Relaxed point defects in Sn2Ge7Si2 (P42/ncm)

Each is one defect in a periodic cell, named by the atoms that it adds and removes. Nearby atoms may have rearranged, and its site needn't be the most stable one. Unless it was free, the lattice is the bulk crystal's, which may come from another functional.

One Sn vacancy (Ge112Si32Sn31, charge -2), relaxed in r2SCAN:
175
Lattice="11.358 0 0 0 11.358 0 0 0 33.5387" pbc="T T T"
Sn 2.091 2.092 1.144
Sn 8.096 8.097 1.213
Sn 6.098 0.412 1.306
Sn 8.393 2.187 1.29
Sn 0.41 6.1 1.306
Sn 6.068 6.07 1.279
Sn 2.187 8.394 1.289
Ge 4.166 1.52 2.719
Ge 1.518 4.168 2.719
Ge 7.207 4.15 2.754
Ge 9.898 7.101 2.83
Ge 4.149 7.208 2.755
Ge 7.1 9.899 2.83
Ge 10.342 0.958 2.863
Ge 0.958 10.342 2.863
Si 2.817 0.036 4.113
Si 0.035 2.818 4.113
Si 5.64 2.869 4.102
Si 2.867 5.641 4.101
Si 8.557 5.598 4.152
Si 5.597 8.559 4.152
Si 11.242 8.589 4.196
Si 8.588 11.244 4.197
Ge 7.097 1.406 5.425
Ge 1.404 7.098 5.424
Ge 7.072 7.073 5.448
Ge 1.453 1.454 5.519
Ge 9.944 4.183 5.519
Ge 4.278 4.279 5.526
Ge 4.182 9.945 5.519
Ge 9.89 9.891 5.676
Ge 5.666 0.013 6.889
Ge 8.489 2.795 6.92
Ge 2.852 2.853 6.948
Ge 0.012 5.666 6.889
Ge 5.69 5.691 6.936
Ge 2.794 8.49 6.92
Ge 0.019 0.02 6.95
Ge 8.446 8.447 6.984
Ge 4.273 1.424 8.35
Ge 7.099 4.247 8.347
Ge 1.423 4.273 8.35
Ge 4.246 7.1 8.346
Ge 9.932 7.052 8.348
Ge 7.051 9.932 8.348
Ge 9.929 1.415 8.359
Ge 1.415 9.929 8.358
Ge 5.66 2.86 9.774
Ge 11.33 2.869 9.763
Ge 8.543 5.627 9.778
Ge 2.859 5.661 9.775
Ge 5.626 8.544 9.779
Ge 11.321 8.524 9.759
Ge 2.868 11.331 9.763
Ge 8.523 11.322 9.759
Ge 1.419 1.42 11.123
Ge 7.098 1.415 11.137
Ge 1.413 7.099 11.138
Ge 7.093 7.094 11.123
Ge 9.94 4.249 11.277
Ge 4.255 4.256 11.262
Ge 4.248 9.941 11.277
Ge 9.924 9.925 11.253
Si 0.043 0.044 12.545
Si 5.726 0.049 12.568
Si 2.786 2.787 12.56
Si 8.469 2.779 12.568
Si 0.048 5.727 12.568
Si 5.725 5.727 12.557
Si 2.778 8.471 12.568
Si 8.46 8.461 12.561
Ge 4.256 1.422 13.925
Ge 9.939 1.412 13.922
Ge 1.421 4.257 13.925
Ge 7.098 4.259 13.919
Ge 4.257 7.1 13.92
Ge 9.934 7.098 13.926
Ge 1.41 9.94 13.922
Ge 7.096 9.935 13.925
Sn 10.945 3.247 15.485
Sn 5.265 3.256 15.487
Sn 3.255 5.266 15.486
Sn 8.933 5.26 15.487
Sn 5.259 8.934 15.488
Sn 10.94 8.932 15.488
Sn 3.247 10.946 15.485
Sn 8.931 10.941 15.487
Sn 2.424 0.415 18.046
Sn 8.104 0.416 18.045
Sn 0.415 2.424 18.046
Sn 6.094 2.426 18.045
Sn 2.426 6.094 18.045
Sn 8.103 6.093 18.045
Sn 0.416 8.104 18.045
Sn 6.093 8.104 18.045
Ge 4.259 1.422 19.607
Ge 9.939 1.42 19.607
Ge 1.422 4.259 19.607
Ge 7.1 4.259 19.609
Ge 4.259 7.1 19.609
Ge 9.938 7.101 19.607
Ge 1.421 9.939 19.608
Ge 7.101 9.938 19.607
Si 2.895 2.895 20.97
Si 8.575 2.893 20.968
Si 5.631 5.631 20.97
Si 11.31 5.631 20.967
Si 2.893 8.575 20.968
Si 8.574 8.574 20.971
Si 5.631 11.31 20.967
Si 11.311 11.311 20.971
Ge 1.425 1.425 22.265
Ge 7.105 1.422 22.261
Ge 1.423 7.105 22.261
Ge 7.104 7.103 22.264
Ge 4.264 4.263 22.404
Ge 9.943 4.262 22.401
Ge 4.263 9.943 22.401
Ge 9.944 9.944 22.405
Ge 2.819 0.034 23.764
Ge 8.497 0.035 23.765
Ge 0.034 2.819 23.764
Ge 5.717 2.815 23.761
Ge 2.816 5.717 23.761
Ge 8.498 5.711 23.762
Ge 0.035 8.497 23.765
Ge 5.711 8.497 23.761
Ge 4.271 1.427 25.179
Ge 9.946 1.428 25.183
Ge 1.427 4.271 25.179
Ge 7.108 4.264 25.181
Ge 4.264 7.108 25.181
Ge 9.942 7.104 25.181
Ge 1.428 9.946 25.183
Ge 7.105 9.942 25.18
Ge 2.879 2.878 26.593
Ge 8.556 2.876 26.608
Ge 5.663 5.663 26.601
Ge 11.344 5.669 26.604
Ge 8.547 8.547 26.604
Ge 2.876 8.556 26.608
Ge 5.669 11.344 26.604
Ge 11.345 11.345 26.604
Ge 1.439 1.439 27.947
Ge 7.12 1.424 27.965
Ge 1.424 7.12 27.964
Ge 7.102 7.102 27.968
Ge 4.272 4.271 28.089
Ge 9.957 4.269 28.095
Ge 9.944 9.944 28.085
Ge 4.269 9.957 28.095
Si 2.786 0.06 29.386
Si 8.498 0.06 29.395
Si 0.06 2.786 29.385
Si 5.742 2.793 29.383
Si 2.793 5.741 29.382
Si 8.484 5.742 29.399
Si 0.06 8.498 29.395
Si 5.742 8.484 29.399
Ge 10.063 1.318 30.744
Ge 4.247 1.455 30.727
Ge 1.454 4.247 30.727
Ge 7.118 4.254 30.745
Ge 4.254 7.118 30.745
Ge 9.927 7.15 30.748
Ge 7.15 9.928 30.749
Ge 1.317 10.063 30.744
Sn 8.991 3.182 32.24
Sn 3.182 8.992 32.239
Sn 5.258 5.258 32.266
Sn 10.959 5.285 32.263
Sn 9.099 9.099 32.304
Sn 5.285 10.961 32.263
Sn 3.238 3.238 32.359
Sn 11.186 11.187 32.669

One Sn vacancy (Ge112Si32Sn31, charge -4), relaxed in r2SCAN:
175
Lattice="11.358 0 0 0 11.358 0 0 0 33.5387" pbc="T T T"
Sn 2.085 2.088 1.148
Sn 8.097 8.098 1.234
Sn 6.08 0.436 1.308
Sn 8.314 2.269 1.332
Sn 0.435 6.082 1.307
Sn 6.076 6.076 1.287
Sn 2.269 8.314 1.333
Ge 10.305 1 2.698
Ge 4.141 1.486 2.743
Ge 1.483 4.144 2.743
Ge 0.998 10.305 2.698
Ge 7.146 4.182 2.773
Ge 4.182 7.147 2.773
Ge 9.914 7.09 2.828
Ge 7.09 9.916 2.828
Si 11.315 2.796 4.081
Si 5.609 2.861 4.111
Si 2.86 5.61 4.111
Si 11.297 8.598 4.134
Si 2.793 11.317 4.081
Si 8.598 11.299 4.135
Si 8.552 5.595 4.152
Si 5.595 8.554 4.152
Ge 7.081 1.391 5.415
Ge 1.39 7.082 5.416
Ge 7.074 7.075 5.442
Ge 1.424 1.426 5.463
Ge 9.938 4.179 5.522
Ge 4.253 4.254 5.544
Ge 4.177 9.938 5.522
Ge 9.896 9.897 5.595
Ge 0.004 0.006 6.919
Ge 5.659 0.003 6.887
Ge 2.816 2.816 6.934
Ge 8.473 2.784 6.908
Ge 0.001 5.661 6.887
Ge 5.682 5.682 6.927
Ge 2.783 8.474 6.909
Ge 8.461 8.462 6.948
Ge 4.253 1.404 8.34
Ge 9.919 1.399 8.343
Ge 7.086 4.234 8.34
Ge 1.404 4.253 8.34
Ge 4.233 7.087 8.34
Ge 9.925 7.057 8.336
Ge 1.397 9.92 8.343
Ge 7.056 9.926 8.336
Ge 5.639 2.847 9.763
Ge 11.31 2.854 9.759
Ge 2.846 5.64 9.763
Ge 8.533 5.622 9.764
Ge 5.621 8.535 9.764
Ge 11.309 8.524 9.754
Ge 2.852 11.312 9.759
Ge 8.523 11.31 9.754
Ge 1.404 1.405 11.121
Ge 7.087 1.403 11.127
Ge 1.402 7.088 11.127
Ge 7.082 7.084 11.117
Ge 4.243 4.244 11.261
Ge 9.924 4.239 11.272
Ge 4.238 9.925 11.272
Ge 9.919 9.92 11.258
Si 0.036 0.037 12.555
Si 5.713 0.038 12.56
Si 2.775 2.776 12.558
Si 8.456 2.771 12.567
Si 0.036 5.715 12.56
Si 5.715 5.716 12.554
Si 2.771 8.458 12.567
Si 8.452 8.453 12.558
Ge 4.249 1.413 13.92
Ge 9.935 1.408 13.924
Ge 1.411 4.251 13.92
Ge 7.086 4.251 13.919
Ge 4.25 7.088 13.919
Ge 9.926 7.086 13.921
Ge 1.407 9.936 13.924
Ge 7.084 9.927 13.92
Sn 5.256 3.246 15.49
Sn 10.939 3.246 15.489
Sn 3.245 5.258 15.49
Sn 8.924 5.252 15.488
Sn 5.251 8.925 15.488
Sn 10.932 8.923 15.487
Sn 3.244 10.939 15.489
Sn 8.922 10.933 15.487
Sn 2.44 0.43 18.055
Sn 8.119 0.425 18.056
Sn 0.428 2.44 18.056
Sn 6.108 2.437 18.055
Sn 2.436 6.11 18.055
Sn 8.117 6.106 18.052
Sn 0.423 8.12 18.056
Sn 6.105 8.119 18.052
Ge 4.276 1.434 19.624
Ge 9.955 1.432 19.622
Ge 1.434 4.276 19.624
Ge 7.113 4.275 19.622
Ge 4.274 7.114 19.622
Ge 9.952 7.111 19.624
Ge 1.431 9.956 19.622
Ge 7.111 9.953 19.624
Si 2.908 2.909 20.984
Si 8.585 2.905 20.98
Si 5.645 5.646 20.985
Si 11.326 5.647 20.985
Si 2.904 8.586 20.98
Si 8.586 8.586 20.984
Si 5.647 11.326 20.985
Si 11.325 11.326 20.987
Ge 1.439 1.44 22.28
Ge 7.119 1.438 22.278
Ge 1.438 7.12 22.278
Ge 7.116 7.117 22.279
Ge 4.278 4.279 22.423
Ge 9.955 4.276 22.417
Ge 4.276 9.956 22.416
Ge 9.957 9.957 22.422
Ge 2.833 0.049 23.782
Ge 8.511 0.052 23.784
Ge 0.048 2.833 23.782
Ge 5.732 2.83 23.782
Ge 2.83 5.733 23.782
Ge 8.511 5.727 23.782
Ge 0.052 8.511 23.784
Ge 5.726 8.512 23.781
Ge 4.286 1.44 25.201
Ge 9.962 1.442 25.203
Ge 1.44 4.286 25.201
Ge 7.124 4.278 25.203
Ge 4.278 7.125 25.203
Ge 9.959 7.119 25.201
Ge 1.443 9.962 25.203
Ge 7.119 9.959 25.201
Ge 0 0 26.626
Ge 5.685 0.002 26.627
Ge 2.888 2.888 26.615
Ge 8.574 2.891 26.632
Ge 0.001 5.685 26.627
Ge 5.677 5.677 26.62
Ge 2.891 8.574 26.632
Ge 8.567 8.567 26.622
Ge 1.45 1.45 27.975
Ge 7.142 1.437 27.993
Ge 1.437 7.142 27.992
Ge 7.121 7.121 27.982
Ge 4.282 4.282 28.107
Ge 9.975 4.282 28.119
Ge 4.283 9.976 28.119
Ge 9.958 9.959 28.115
Si 2.797 0.074 29.42
Si 8.519 0.074 29.436
Si 0.074 2.797 29.42
Si 5.753 2.807 29.401
Si 2.807 5.753 29.4
Si 8.502 5.762 29.414
Si 0.074 8.519 29.434
Si 5.762 8.502 29.414
Ge 7.136 4.271 30.746
Ge 4.271 7.136 30.746
Ge 10.082 1.331 30.801
Ge 4.259 1.472 30.753
Ge 1.472 4.26 30.751
Ge 9.939 7.162 30.777
Ge 7.161 9.939 30.778
Ge 1.332 10.08 30.799
Sn 8.964 3.194 32.276
Sn 5.28 5.281 32.267
Sn 10.955 5.276 32.283
Sn 3.194 8.963 32.276
Sn 9.107 9.107 32.341
Sn 5.275 10.955 32.284
Sn 3.262 3.263 32.392
Sn 11.203 11.199 32.763

One Sn vacancy (Ge112Si32Sn31, charge -1, atomic moments summing to 0.6 μB), relaxed in r2SCAN:
175
Lattice="11.358 0 0 0 11.358 0 0 0 33.5387" pbc="T T T"
Sn 2.178 2.179 1.104
Sn 8.097 8.098 1.231
Sn 6.107 0.387 1.3
Sn 8.377 2.186 1.296
Sn 0.386 6.108 1.301
Sn 6.067 6.068 1.279
Sn 2.185 8.377 1.296
Ge 4.159 1.436 2.723
Ge 1.435 4.16 2.723
Ge 7.183 4.138 2.757
Ge 9.879 7.08 2.844
Ge 4.137 7.184 2.756
Ge 7.079 9.88 2.844
Ge 10.306 0.928 2.864
Ge 0.928 10.306 2.864
Si 11.355 2.78 4.12
Si 5.604 2.854 4.093
Si 2.853 5.605 4.093
Si 2.78 11.356 4.12
Si 8.534 5.577 4.16
Si 5.576 8.535 4.16
Si 11.218 8.567 4.206
Si 8.566 11.219 4.206
Ge 7.071 1.385 5.417
Ge 1.384 7.072 5.418
Ge 1.434 1.435 5.524
Ge 9.92 4.162 5.523
Ge 4.257 4.258 5.532
Ge 7.055 7.056 5.452
Ge 4.162 9.921 5.523
Ge 9.868 9.869 5.686
Ge 8.463 2.775 6.917
Ge 11.35 5.646 6.888
Ge 5.674 5.675 6.937
Ge 2.775 8.463 6.918
Ge 5.646 11.351 6.889
Ge 0 0 6.951
Ge 2.834 2.835 6.953
Ge 8.426 8.427 6.992
Ge 4.257 1.407 8.35
Ge 7.082 4.232 8.348
Ge 1.406 4.258 8.35
Ge 4.231 7.083 8.348
Ge 9.909 1.398 8.356
Ge 9.917 7.034 8.351
Ge 1.398 9.91 8.356
Ge 7.033 9.917 8.351
Ge 5.644 2.845 9.773
Ge 11.311 2.854 9.76
Ge 2.844 5.645 9.773
Ge 8.528 5.612 9.78
Ge 5.611 8.53 9.78
Ge 11.307 8.51 9.76
Ge 2.853 11.313 9.761
Ge 8.509 11.308 9.76
Ge 1.406 1.409 11.119
Ge 7.087 1.405 11.135
Ge 1.404 7.088 11.136
Ge 7.082 7.083 11.123
Ge 4.243 4.244 11.262
Ge 9.928 4.237 11.277
Ge 4.235 9.929 11.277
Ge 9.913 9.913 11.253
Si 0.033 0.034 12.544
Si 5.715 0.04 12.564
Si 2.775 2.776 12.558
Si 8.459 2.769 12.568
Si 0.038 5.717 12.564
Si 5.715 5.717 12.556
Si 2.768 8.46 12.568
Si 8.45 8.451 12.561
Ge 4.249 1.414 13.923
Ge 9.933 1.404 13.921
Ge 1.413 4.251 13.923
Ge 7.09 4.252 13.919
Ge 4.25 7.092 13.92
Ge 9.928 7.09 13.924
Ge 1.403 9.934 13.921
Ge 7.088 9.93 13.923
Sn 5.258 3.249 15.486
Sn 10.939 3.242 15.484
Sn 3.247 5.258 15.486
Sn 8.927 5.253 15.486
Sn 5.253 8.928 15.486
Sn 10.933 8.926 15.487
Sn 3.241 10.94 15.484
Sn 8.925 10.934 15.486
Sn 2.43 0.421 18.046
Sn 8.11 0.421 18.045
Sn 0.421 2.431 18.045
Sn 6.1 2.431 18.045
Sn 2.431 6.1 18.045
Sn 8.109 6.099 18.045
Sn 0.421 8.111 18.045
Sn 6.099 8.109 18.045
Ge 4.267 1.427 19.608
Ge 9.946 1.427 19.608
Ge 1.427 4.267 19.608
Ge 7.106 4.266 19.609
Ge 4.266 7.106 19.609
Ge 9.945 7.107 19.608
Ge 1.427 9.946 19.608
Ge 7.107 9.944 19.608
Si 2.904 2.904 20.97
Si 8.583 2.902 20.968
Si 5.64 5.64 20.973
Si 11.318 5.64 20.97
Si 2.902 8.582 20.968
Si 8.584 8.584 20.972
Si 5.64 11.318 20.97
Si 11.32 11.32 20.973
Ge 1.436 1.436 22.266
Ge 7.115 1.433 22.262
Ge 1.433 7.115 22.262
Ge 7.114 7.114 22.265
Ge 4.272 4.272 22.406
Ge 9.951 4.272 22.402
Ge 4.272 9.951 22.402
Ge 9.954 9.954 22.408
Ge 2.833 0.047 23.764
Ge 8.511 0.05 23.766
Ge 0.047 2.833 23.763
Ge 5.729 2.828 23.761
Ge 2.828 5.729 23.762
Ge 8.509 5.725 23.763
Ge 0.05 8.511 23.766
Ge 5.725 8.509 23.763
Ge 4.287 1.438 25.18
Ge 9.961 1.445 25.183
Ge 1.437 4.287 25.18
Ge 7.119 4.279 25.18
Ge 4.279 7.119 25.18
Ge 9.957 7.12 25.179
Ge 1.445 9.961 25.183
Ge 7.12 9.956 25.179
Ge 0.001 0.001 26.602
Ge 5.689 -0.001 26.605
Ge 2.892 2.892 26.587
Ge 8.571 2.898 26.607
Ge -0.001 5.689 26.605
Ge 5.677 5.677 26.601
Ge 2.898 8.572 26.607
Ge 8.564 8.564 26.604
Ge 1.454 1.454 27.941
Ge 7.145 1.441 27.963
Ge 1.441 7.146 27.963
Ge 7.119 7.119 27.964
Ge 4.284 4.284 28.084
Ge 9.966 4.299 28.097
Ge 4.299 9.966 28.097
Ge 9.962 9.962 28.086
Si 2.817 0.076 29.369
Si 8.522 0.075 29.402
Si 0.076 2.817 29.369
Si 5.766 2.812 29.373
Si 2.812 5.766 29.373
Si 8.495 5.778 29.413
Si 0.075 8.522 29.402
Si 5.778 8.496 29.413
Ge 4.288 1.447 30.708
Ge 10.063 1.385 30.74
Ge 1.446 4.288 30.708
Ge 7.129 4.271 30.744
Ge 4.271 7.13 30.744
Ge 1.385 10.063 30.741
Ge 9.948 7.187 30.771
Ge 7.187 9.949 30.771
Sn 3.246 3.246 32.276
Sn 8.985 3.21 32.262
Sn 5.266 5.267 32.27
Sn 10.96 5.298 32.266
Sn 3.21 8.985 32.263
Sn 5.298 10.96 32.266
Sn 9.136 9.137 32.359
Sn 11.261 11.262 32.597

One Sn vacancy (Ge112Si32Sn31, charge -3, atomic moments summing to 0.6 μB), relaxed in r2SCAN:
175
Lattice="11.358 0 0 0 11.358 0 0 0 33.5387" pbc="T T T"
Sn 2.077 2.079 1.148
Sn 8.101 8.101 1.222
Sn 6.088 0.431 1.305
Sn 8.351 2.239 1.319
Sn 0.43 6.089 1.304
Sn 6.075 6.076 1.283
Sn 2.237 8.351 1.319
Ge 4.151 1.504 2.733
Ge 1.503 4.152 2.734
Ge 10.321 0.991 2.772
Ge 7.177 4.174 2.763
Ge 9.913 7.098 2.826
Ge 4.173 7.178 2.762
Ge 7.097 9.914 2.826
Ge 0.989 10.322 2.771
Si 11.348 2.811 4.098
Si 5.626 2.869 4.103
Si 2.868 5.626 4.103
Si 2.81 11.349 4.098
Si 8.559 5.602 4.151
Si 5.601 8.561 4.151
Si 11.282 8.594 4.161
Si 8.594 11.282 4.161
Ge 7.089 1.402 5.42
Ge 1.402 7.09 5.42
Ge 7.075 7.076 5.443
Ge 1.439 1.44 5.485
Ge 9.945 4.189 5.523
Ge 4.265 4.266 5.533
Ge 4.188 9.946 5.523
Ge 9.894 9.894 5.624
Ge 0.011 0.012 6.927
Ge 5.668 0.011 6.89
Ge 2.833 2.835 6.938
Ge 8.483 2.794 6.913
Ge 0.01 5.669 6.89
Ge 5.686 5.687 6.928
Ge 2.793 8.484 6.912
Ge 8.457 8.458 6.962
Ge 4.261 1.415 8.343
Ge 9.926 1.408 8.346
Ge 7.094 4.243 8.341
Ge 1.414 4.263 8.344
Ge 4.242 7.095 8.34
Ge 9.931 7.059 8.341
Ge 1.408 9.928 8.346
Ge 7.059 9.932 8.341
Ge 5.649 2.855 9.765
Ge 11.323 2.86 9.759
Ge 8.54 5.628 9.768
Ge 2.854 5.651 9.766
Ge 5.627 8.541 9.768
Ge 11.318 8.528 9.755
Ge 2.86 11.323 9.759
Ge 8.527 11.319 9.755
Ge 1.413 1.413 11.122
Ge 7.093 1.411 11.129
Ge 1.41 7.095 11.129
Ge 7.091 7.091 11.118
Ge 9.933 4.246 11.27
Ge 4.25 4.252 11.259
Ge 4.245 9.934 11.27
Ge 9.925 9.925 11.254
Si 0.041 0.042 12.551
Si 5.721 0.046 12.561
Si 2.781 2.783 12.557
Si 8.464 2.777 12.564
Si 0.044 5.723 12.561
Si 5.723 5.724 12.553
Si 2.776 8.465 12.565
Si 8.458 8.46 12.557
Ge 4.255 1.42 13.922
Ge 9.938 1.413 13.923
Ge 1.418 4.257 13.921
Ge 7.096 4.258 13.918
Ge 4.257 7.097 13.918
Ge 9.933 7.095 13.922
Ge 1.412 9.939 13.922
Ge 7.093 9.935 13.921
Sn 10.944 3.25 15.486
Sn 5.263 3.254 15.485
Sn 3.253 5.264 15.485
Sn 8.932 5.259 15.486
Sn 5.258 8.933 15.486
Sn 10.939 8.93 15.486
Sn 3.248 10.944 15.486
Sn 8.929 10.939 15.486
Sn 2.427 0.417 18.047
Sn 8.106 0.415 18.046
Sn 0.417 2.427 18.047
Sn 6.096 2.426 18.045
Sn 2.426 6.097 18.045
Sn 8.105 6.094 18.045
Sn 0.415 8.107 18.046
Sn 6.094 8.105 18.045
Ge 4.262 1.424 19.61
Ge 9.941 1.422 19.61
Ge 1.424 4.262 19.61
Ge 7.102 4.26 19.61
Ge 4.261 7.102 19.61
Ge 9.939 7.102 19.609
Ge 1.423 9.941 19.61
Ge 7.101 9.939 19.609
Si 2.898 2.898 20.973
Si 8.576 2.895 20.971
Si 5.634 5.634 20.972
Si 11.313 5.635 20.972
Si 2.895 8.576 20.971
Si 8.576 8.576 20.972
Si 5.634 11.313 20.971
Si 11.314 11.314 20.974
Ge 1.429 1.429 22.268
Ge 7.108 1.426 22.266
Ge 1.426 7.107 22.267
Ge 7.106 7.106 22.267
Ge 4.267 4.267 22.409
Ge 9.945 4.265 22.404
Ge 4.265 9.945 22.404
Ge 9.946 9.946 22.408
Ge 2.822 0.037 23.768
Ge 8.501 0.038 23.77
Ge 0.037 2.821 23.768
Ge 5.719 2.819 23.767
Ge 2.82 5.719 23.768
Ge 8.501 5.714 23.767
Ge 0.038 8.501 23.77
Ge 5.715 8.501 23.767
Ge 4.273 1.429 25.185
Ge 9.95 1.431 25.189
Ge 1.429 4.273 25.185
Ge 7.112 4.266 25.188
Ge 4.267 7.112 25.188
Ge 9.946 7.109 25.185
Ge 7.109 9.946 25.186
Ge 1.431 9.95 25.189
Ge 2.879 2.879 26.601
Ge 8.56 2.878 26.615
Ge 5.668 5.667 26.607
Ge 11.348 5.674 26.609
Ge 2.878 8.56 26.615
Ge 8.552 8.552 26.61
Ge 5.674 11.348 26.609
Ge 11.349 11.349 26.613
Ge 1.441 1.441 27.961
Ge 7.124 1.426 27.974
Ge 1.427 7.124 27.974
Ge 7.107 7.107 27.973
Ge 4.273 4.273 28.094
Ge 9.962 4.273 28.1
Ge 9.947 9.947 28.096
Ge 4.273 9.962 28.1
Si 2.79 0.06 29.398
Si 8.502 0.064 29.409
Si 0.06 2.79 29.398
Si 5.742 2.796 29.389
Si 2.796 5.741 29.389
Si 8.488 5.747 29.403
Si 0.064 8.502 29.409
Si 5.747 8.488 29.403
Ge 4.247 1.46 30.738
Ge 1.46 4.248 30.738
Ge 7.122 4.259 30.742
Ge 4.258 7.122 30.742
Ge 10.063 1.324 30.763
Ge 9.93 7.15 30.758
Ge 7.15 9.931 30.759
Ge 1.324 10.063 30.763
Sn 8.97 3.183 32.256
Sn 5.264 5.264 32.268
Sn 10.954 5.275 32.273
Sn 3.183 8.97 32.257
Sn 9.1 9.101 32.315
Sn 5.275 10.954 32.273
Sn 3.243 3.244 32.381
Sn 11.189 11.189 32.691

One Ge vacancy (Ge111Si32Sn32, charge -2), relaxed in r2SCAN:
175
Lattice="11.358 0 0 0 11.358 0 0 0 33.5387" pbc="T T T"
Sn 0.394 0.354 1.26
Sn 8.127 2.485 1.258
Sn 0.482 5.965 1.285
Sn 6.11 6.11 1.278
Sn 2.411 8.088 1.275
Sn 8.038 8.237 1.285
Sn 5.708 0.956 1.637
Sn 2.809 1.893 1.624
Ge 9.94 1.423 2.81
Ge 1.614 4.072 2.803
Ge 7.168 4.305 2.844
Ge 4.261 7.101 2.83
Ge 9.94 7.104 2.771
Ge 1.361 9.894 2.844
Ge 6.909 10.13 2.805
Si 2.805 0.101 4.012
Si 5.723 2.743 4.013
Si 11.327 2.888 4.159
Si 2.936 5.58 4.173
Si 8.589 5.69 4.18
Si 11.296 8.512 4.181
Si 5.588 8.62 4.174
Si 8.556 11.314 4.158
Ge 1.372 1.395 5.477
Ge 7.152 1.445 5.477
Ge 4.34 4.14 5.496
Ge 1.443 7.065 5.453
Ge 7.082 7.134 5.453
Ge 4.186 10.061 5.497
Ge 9.967 4.292 5.574
Ge 9.916 9.909 5.574
Ge 5.7 0.044 6.909
Ge 11.349 0.004 6.947
Ge 2.821 2.801 6.905
Ge 8.534 2.836 6.946
Ge 5.706 5.667 6.894
Ge 2.821 8.531 6.892
Ge 0.049 5.705 6.957
Ge 8.475 8.496 6.955
Ge 4.258 1.422 8.347
Ge 7.114 4.269 8.349
Ge 4.261 7.098 8.306
Ge 1.41 9.926 8.348
Ge 7.076 9.95 8.35
Ge 9.94 1.419 8.374
Ge 1.443 4.247 8.35
Ge 9.939 7.099 8.358
Ge 5.656 2.87 9.76
Ge 11.351 2.859 9.774
Ge 2.872 5.661 9.755
Ge 8.552 5.652 9.778
Ge 5.646 8.535 9.756
Ge 11.327 8.545 9.776
Ge 2.864 11.326 9.761
Ge 8.529 11.337 9.773
Ge 1.429 1.414 11.137
Ge 7.093 1.424 11.136
Ge 1.419 7.095 11.127
Ge 7.1 7.101 11.128
Ge 4.267 4.27 11.258
Ge 9.946 4.252 11.266
Ge 4.251 9.927 11.259
Ge 9.931 9.942 11.266
Si 0.051 0.049 12.562
Si 5.72 0.049 12.555
Si 2.799 2.792 12.556
Si 8.469 2.789 12.563
Si 0.055 5.725 12.562
Si 5.734 5.733 12.563
Si 2.785 8.463 12.562
Si 8.465 8.47 12.562
Ge 4.26 1.421 13.923
Ge 9.94 1.42 13.922
Ge 1.426 4.257 13.921
Ge 7.104 4.262 13.924
Ge 4.26 7.1 13.923
Ge 9.941 7.098 13.917
Ge 1.418 9.935 13.923
Ge 7.095 9.941 13.918
Sn 5.269 3.254 15.482
Sn 10.948 3.254 15.482
Sn 3.26 5.263 15.483
Sn 8.941 5.265 15.483
Sn 5.263 8.937 15.483
Sn 10.939 8.934 15.483
Sn 3.253 10.945 15.482
Sn 8.931 10.944 15.481
Sn 2.423 0.413 18.04
Sn 8.102 0.414 18.039
Sn 0.415 2.422 18.04
Sn 6.094 2.424 18.04
Sn 2.424 6.093 18.039
Sn 8.104 6.093 18.039
Sn 0.414 8.101 18.038
Sn 6.093 8.102 18.039
Ge 4.258 1.419 19.601
Ge 9.936 1.419 19.601
Ge 1.421 4.257 19.601
Ge 7.1 4.258 19.602
Ge 4.258 7.098 19.602
Ge 9.937 7.099 19.603
Ge 1.42 9.935 19.602
Ge 7.099 9.936 19.601
Si 2.892 2.891 20.964
Si 8.572 2.892 20.963
Si 5.629 5.628 20.962
Si 11.309 5.628 20.961
Si 2.892 8.571 20.963
Si 8.571 8.571 20.963
Si 5.629 11.308 20.962
Si 11.308 11.307 20.961
Ge 1.422 1.419 22.256
Ge 7.1 1.422 22.255
Ge 1.422 7.098 22.255
Ge 7.1 7.101 22.254
Ge 4.261 4.26 22.397
Ge 9.94 4.261 22.396
Ge 4.261 9.94 22.397
Ge 9.94 9.939 22.396
Ge 2.812 0.028 23.759
Ge 8.491 0.03 23.754
Ge 0.031 2.811 23.754
Ge 5.709 2.812 23.758
Ge 2.813 5.708 23.757
Ge 8.492 5.71 23.754
Ge 0.03 8.489 23.753
Ge 5.709 8.491 23.756
Ge 4.26 1.421 25.177
Ge 9.939 1.421 25.171
Ge 1.422 4.257 25.174
Ge 7.101 4.264 25.173
Ge 4.26 7.1 25.176
Ge 9.939 7.1 25.174
Ge 1.42 9.934 25.173
Ge 7.1 9.94 25.173
Ge 2.867 2.868 26.6
Ge 8.541 2.864 26.592
Ge 5.657 5.657 26.6
Ge 11.331 5.651 26.594
Ge 2.862 8.539 26.599
Ge 8.546 8.546 26.596
Ge 5.65 11.327 26.598
Ge 11.335 11.333 26.591
Ge 1.427 1.411 27.947
Ge 7.089 1.426 27.946
Ge 1.422 7.086 27.956
Ge 7.097 7.11 27.957
Ge 4.264 4.263 28.089
Ge 9.936 4.257 28.082
Ge 4.254 9.932 28.09
Ge 9.94 9.939 28.084
Si 2.802 0.055 29.389
Si 8.458 0.053 29.367
Si 0.059 2.786 29.366
Si 5.716 2.781 29.389
Si 2.796 5.727 29.398
Si 8.46 5.73 29.38
Si 0.057 8.465 29.38
Si 5.723 8.471 29.399
Ge 9.936 1.421 30.701
Ge 1.458 4.214 30.734
Ge 7.076 4.268 30.732
Ge 9.935 7.101 30.728
Ge 1.442 9.926 30.732
Ge 7.056 9.988 30.736
Ge 4.258 1.421 30.754
Ge 4.258 7.101 30.764
Sn 8.943 3.264 32.253
Sn 5.205 5.205 32.311
Sn 10.978 5.266 32.254
Sn 8.899 8.941 32.254
Sn 3.316 8.998 32.312
Sn 10.938 10.939 32.252
Sn 3.163 3.136 32.437
Sn 5.356 11.069 32.442
